Relaxed structures: P63/mmc Zr(10-10) on Pnma Ir2Si(001)

5 cells of Zr(10-10) on 4 of Ir2Si(001), with [0001] along [100]; the film is strained by +2.4% and −1.7% in the plane and +0.0% along its normal. The learned potential PET-MAD placed the film on the substrate, for up to three pairs of terminations. DFT then relaxed up to 6 Å on each side of the interface, with the rest of the substrate held and the rest of the film rigid, and the same atoms of each slab alone.

The strained slab of P63/mmc Zr(10-10) alone (Zr50), relaxed in r2SCAN+rVV10:
50
Lattice="0 5.2647 0 -15.9055 0 0 0 0 25.6" pbc="T T F"
Zr -14.52 3.069 6.881
Zr -11.334 3.055 6.861
Zr -8.151 3.064 6.893
Zr -4.981 3.061 6.863
Zr -1.788 3.066 6.879
Zr -12.92 0.472 7.773
Zr -9.753 0.471 7.773
Zr -6.555 0.465 7.772
Zr -3.387 0.475 7.774
Zr -0.201 0.463 7.774
Zr -12.922 3.123 9.527
Zr -9.75 3.123 9.531
Zr -6.558 3.117 9.534
Zr -3.384 3.125 9.526
Zr -0.201 3.115 9.532
Zr -14.516 0.496 10.506
Zr -11.335 0.501 10.512
Zr -8.154 0.497 10.498
Zr -4.971 0.499 10.512
Zr -1.791 0.498 10.505
Zr -14.514 3.124 12.332
Zr -11.333 3.124 12.332
Zr -8.151 3.124 12.332
Zr -4.97 3.124 12.332
Zr -1.789 3.124 12.332
Zr -12.923 0.492 13.291
Zr -9.742 0.492 13.291
Zr -6.561 0.492 13.291
Zr -3.38 0.492 13.291
Zr -0.199 0.492 13.291
Zr -12.927 3.128 15.124
Zr -9.746 3.128 15.124
Zr -6.565 3.128 15.124
Zr -3.384 3.128 15.124
Zr -0.203 3.128 15.124
Zr -14.519 0.497 16.062
Zr -11.338 0.497 16.062
Zr -8.157 0.497 16.062
Zr -4.976 0.497 16.062
Zr -1.795 0.497 16.062
Zr -14.525 3.125 17.822
Zr -11.344 3.125 17.822
Zr -8.163 3.125 17.822
Zr -4.982 3.125 17.822
Zr -1.801 3.125 17.822
Zr -12.938 0.494 18.73
Zr -9.757 0.494 18.73
Zr -6.575 0.494 18.73
Zr -3.394 0.494 18.73
Zr -0.213 0.494 18.73
